Relaxed structures from a DFT study of these cases:
- solid Al(C11H24N3)3 (C11H24N3 has SMILES CCN(CC)C(=NC(C)C)[N-]C(C)C); molecular crystal, 2 formula units per primitive cell, hypothetical packing copied from the In analogue
- gaseous Al(C11H24N3)3 (C11H24N3 has SMILES CCN(CC)C(=NC(C)C)[N-]C(C)C); 2 formula units per primitive cell, hypothetical packing copied from the In analogue

They can include metastable forms, forms that only their symmetry keeps from distorting, and reference structures, such as a clean host or a free molecule. Many lattices were held, and may come from another functional.

The crystal (Al(C11H24N3)3), relaxed in rev-vdW-DF2 with the lattice free:
{"group": "C2/c", "cell": {"a": 16.661, "b": 12.061, "c": 19.148, "beta": 98.48}, "sites": [["Al", "4e", 0, 0.177, 0.25], ["C", "4e", 0, 0.0273, 0.75], ["C", "8f", 0.0238, 0.3323, 0.4814], ["C", "8f", 0.0444, 0.2802, 0.3603], ["C", "8f", 0.0594, 0.0563, 0.0864], ["C", "8f", 0.0601, 0.2478, 0.5366], ["C", "8f", 0.0756, 0.2066, 0.7554], ["C", "8f", 0.0855, 0.0064, 0.6557], ["C", "8f", 0.0862, 0.378, 0.1688], ["C", "8f", 0.0939, 0.2737, 0.8238], ["C", "8f", 0.1099, 0.4451, 0.2368], ["C", "8f", 0.1513, 0.3872, 0.4369], ["C", "8f", 0.1526, 0.4935, 0.9641], ["C", "8f", 0.1538, 0.0297, 0.3759], ["C", "8f", 0.1626, 0.156, 0.3709], ["C", "8f", 0.1646, 0.3329, 0.1459], ["C", "8f", 0.1784, 0.0014, 0.1727], ["C", "8f", 0.2389, 0.1821, 0.3378], ["H", "8f", 0.0047, 0.042, 0.4345], ["H", "8f", 0.0202, 0.4143, 0.5065], ["H", "8f", 0.0225, 0.2425, 0.5792], ["H", "8f", 0.0387, 0.3083, 0.0394], ["H", "8f", 0.047, 0.3366, 0.8282], ["H", "8f", 0.0566, 0.4356, 0.1277], ["H", "8f", 0.0568, 0.4799, 0.257], ["H", "8f", 0.0624, 0.1649, 0.513], ["H", "8f", 0.0685, 0.1457, 0.0954], ["H", "8f", 0.0687, 0.0943, 0.6465], ["H", "8f", 0.0749, 0.263, 0.7096], ["H", "8f", 0.096, 0.0294, 0.0459], ["H", "8f", 0.0977, 0.0061, 0.3957], ["H", "8f", 0.0988, 0.2187, 0.8702], ["H", "8f", 0.1111, 0.4408, 0.9282], ["H", "8f", 0.122, 0.2706, 0.5608], ["H", "8f", 0.1253, 0.148, 0.7532], ["H", "8f", 0.1351, 0.4882, 0.0172], ["H", "8f", 0.1421, 0.3911, 0.278], ["H", "8f", 0.1504, 0.486, 0.7273], ["H", "8f", 0.152, 0.3179, 0.8249], ["H", "8f", 0.1527, 0.0083, 0.8236], ["H", "8f", 0.1537, 0.287, 0.0957], ["H", "8f", 0.1712, 0.1877, 0.4257], ["H", "8f", 0.1769, 0.3847, 0.3873], ["H", "8f", 0.1917, 0.336, 0.4756], ["H", "8f", 0.1942, 0.2758, 0.1868], ["H", "8f", 0.1971, 0.0891, 0.1767], ["H", "8f", 0.2031, 0.0396, 0.7226], ["H", "8f", 0.2055, 0.0047, 0.912], ["H", "8f", 0.2066, 0.0368, 0.63], ["H", "8f", 0.2072, 0.4008, 0.1401], ["H", "8f", 0.208, 0.3634, 0.6349], ["H", "8f", 0.2144, 0.4593, 0.9674], ["H", "8f", 0.2294, 0.1558, 0.2822], ["H", "8f", 0.2465, 0.2288, 0.6605], ["N", "4e", 0, 0.1433, 0.75], ["N", "8f", 0.0298, 0.2883, 0.1778], ["N", "8f", 0.0457, 0.036, 0.2134], ["N", "8f", 0.0691, 0.3423, 0.4218], ["N", "8f", 0.091, 0.2083, 0.331]]}

A free molecule (1 Al, 33 C, 72 H and 9 N atoms), relaxed in rev-vdW-DF2:
115
pbc="F F F"
H -2.963 1.924 5.421
H -4.079 0.747 4.696
H -3.24 1.93 3.657
H -3.377 -3.575 4.206
H -2.451 -2.447 5.22
H -1.675 -3.209 3.806
H -3.566 4.63 -2.778
H -2.119 5.475 -2.187
H -2.891 4.225 -1.175
H 2.004 4.953 -3.65
H 0.51 4.396 -4.434
H 1.681 3.204 -3.808
H 4.668 -4.343 1.106
H 3.676 -5.069 -0.178
H 2.887 -4.226 1.181
H 3.235 -3.59 -4.304
H 4.462 -3.101 -3.116
H 3.239 -1.923 -3.661
H -3.807 -2.117 0.272
H -3.482 -1.209 -1.222
H -5.013 -0.958 -0.344
H -3.143 2.18 0.387
H -4.584 1.463 -0.379
H -2.975 1.289 -1.143
H 2.331 0.909 2.97
H 2.203 0.226 4.611
H 0.978 1.38 4.024
H 1.267 -2.668 2.461
H 2.433 -2.023 3.645
H 2.439 -1.429 1.957
H 2.157 3.774 0.396
H 1.848 2.849 1.883
H 1.41 4.575 1.803
H -1.911 2.894 1.659
H -0.849 3.991 2.578
H -0.531 2.23 2.562
H -2.132 -1.109 -3.05
H -2.102 -0.327 -4.652
H -2.854 0.502 -3.264
H 1.449 -0.059 -3.56
H 0.319 -0.74 -4.759
H 0.399 -1.42 -3.106
H -1.359 -4.566 0.775
H -0.268 -3.462 1.651
H -1.746 -2.823 0.895
H -0.652 -3.382 -2.681
H -2.008 -2.89 -1.641
H -1.491 -4.596 -1.68
H 4.04 1.875 -1.86
H 2.606 1.115 -2.597
H 2.414 2.152 -1.166
H 4.178 -0.157 1.254
H 3.443 1.45 1.06
H 4.993 1.08 0.262
H -1.032 0.902 4.23
H -1.818 -0.285 5.275
H -3.249 -2.016 2.27
H -4.053 -1.244 3.639
H -2.329 2.472 -2.869
H -1.56 3.675 -3.908
H 1.275 3.998 -1.47
H 0.114 5.198 -2.044
H 3.913 -2.06 0.464
H 4.72 -2.852 -0.891
H 1.422 -3.296 -2.624
H 2.596 -4.492 -2.071
H -3.787 0.087 1.55
H 0.16 -1.032 3.957
H -0.359 4.075 0.128
H -0.534 1.407 -3.806
H 0.66 -3.997 -0.584
H 3.861 -0.541 -1.245
C -1.343 -0.35 2.039
C -0.331 2.029 -1.361
C 1.673 -1.68 -0.677
N -2.105 -0.548 3.197
N -0.519 3.182 -2.134
N 2.624 -2.634 -1.062
N -1.858 -0.252 0.803
N -0.006 -0.233 2.027
N 0.08 2.037 -0.084
N -0.54 0.78 -1.806
N 0.357 -1.923 -0.58
N 1.966 -0.409 -0.36
C -3.13 1.283 4.541
C -2.616 -2.779 4.183
C -2.632 4.501 -2.209
C 1.217 4.184 -3.617
C 3.755 -4.209 0.504
C 3.407 -2.98 -3.403
C -3.934 -1.141 -0.22
C -3.509 1.316 -0.183
C 1.624 0.54 3.728
C 1.797 -1.762 2.784
C 1.448 3.636 1.227
C -0.871 3.081 1.956
C -2.017 -0.145 -3.568
C 0.449 -0.493 -3.693
C -0.931 -3.55 0.78
C -1.132 -3.554 -1.706
C 3.065 1.408 -1.644
C 4.011 0.664 0.54
C -1.953 0.32 4.358
C -3.079 -1.63 3.282
C -1.766 3.413 -2.852
C 0.527 4.192 -2.249
C 3.814 -2.88 -0.256
C 2.457 -3.415 -2.282
C -3.279 0.001 0.571
C 0.821 -0.641 3.161
C 0.045 3.245 0.738
C -0.651 0.47 -3.23
C -0.182 -3.28 -0.53
C 3.245 0.206 -0.709
Al 0 0 0

A free molecule (1 Al, 33 C, 72 H and 9 N atoms), relaxed in rev-vdW-DF2:
115
pbc="F F F"
H 2.99 5.487 1.662
H 4.068 4.721 0.475
H 3.262 3.723 1.713
H 3.196 4.118 -3.826
H 2.291 5.151 -2.699
H 1.518 3.698 -3.385
H 3.746 -2.578 4.598
H 2.321 -1.962 5.462
H 3.042 -1 4.145
H -1.811 -3.52 5.113
H -0.332 -4.305 4.519
H -1.548 -3.71 3.357
H -3.32 -4.447 -3.318
H -4.535 -3.251 -2.817
H -3.255 -3.745 -1.677
H -3.02 1.035 -4.153
H -4.801 0.939 -4.228
H -3.813 -0.355 -4.94
H 3.726 0.229 -2.256
H 3.448 -1.235 -1.286
H 4.979 -0.337 -1.122
H 3.221 0.493 2.055
H 4.637 -0.295 1.313
H 3.026 -1.069 1.229
H -2.327 2.976 0.894
H -2.235 4.599 0.161
H -0.968 4.052 1.291
H -1.371 2.379 -2.702
H -2.531 3.565 -2.05
H -2.496 1.892 -1.415
H -2.039 0.499 3.823
H -1.77 1.96 2.845
H -1.28 1.935 4.559
H 0.59 2.631 2.131
H 1.992 1.759 2.79
H 0.953 2.709 3.882
H 2.121 -3.065 -1.085
H 2.139 -4.64 -0.251
H 2.902 -3.217 0.505
H -1.414 -3.582 0.115
H -0.294 -4.785 -0.576
H -0.424 -3.154 -1.299
H 1.199 0.632 -4.634
H 0.129 1.535 -3.532
H 1.635 0.823 -2.909
H 0.566 -2.786 -3.308
H 1.927 -1.716 -2.9
H 1.353 -1.822 -4.584
H -3.964 -1.826 2.065
H -2.558 -2.584 1.275
H -2.331 -1.123 2.263
H -4.187 1.222 -0.056
H -3.399 1.08 1.532
H -4.957 0.265 1.236
H 1.026 4.269 0.732
H 1.778 5.278 -0.506
H 3.162 2.233 -2.197
H 3.968 3.643 -1.504
H 2.437 -2.773 2.486
H 1.722 -3.766 3.759
H -1.128 -1.354 4.087
H 0.075 -1.897 5.261
H -1.511 -2.742 -3.164
H -2.741 -2.243 -4.328
H -3.987 0.367 -1.944
H -4.802 -1.015 -2.681
H 3.775 1.583 -0.098
H -0.227 3.925 -1.143
H 0.486 0.258 4.057
H 0.623 -3.754 1.511
H -0.788 -0.726 -3.951
H -3.869 -1.285 -0.376
C 1.312 2.037 -0.459
C 0.41 -1.293 2.06
C -1.723 -0.744 -1.601
N 2.057 3.194 -0.72
N 0.643 -2.028 3.229
N -2.701 -1.167 -2.51
N 1.842 0.81 -0.341
N -0.02 2.019 -0.296
N -0.013 -0.02 2.04
N 0.582 -1.776 0.819
N -0.416 -0.646 -1.89
N -1.976 -0.387 -0.332
C 3.136 4.587 1.043
C 2.465 4.108 -3.003
C 2.802 -2.022 4.474
C -1.051 -3.497 4.316
C -3.472 -3.526 -2.734
C -3.879 0.35 -4.098
C 3.893 -0.228 -1.269
C 3.557 -0.108 1.2
C -1.638 3.728 0.48
C -1.876 2.718 -1.788
C -1.342 1.33 3.639
C 0.956 2.057 2.993
C 2.047 -3.552 -0.101
C -0.43 -3.714 -0.354
C 0.801 0.67 -3.607
C 1.03 -1.813 -3.531
C -3.007 -1.623 1.557
C -3.99 0.535 0.781
C 1.93 4.379 0.121
C 2.987 3.256 -1.841
C 1.908 -2.721 3.446
C -0.37 -2.125 4.273
C -2.554 -2.414 -3.251
C -3.902 -0.375 -2.748
C 3.272 0.597 -0.132
C -0.869 3.134 -0.709
C 0.052 0.839 3.221
C 0.699 -3.208 0.551
C 0.077 -0.638 -3.266
C -3.232 -0.724 0.335
Al 0 0 0
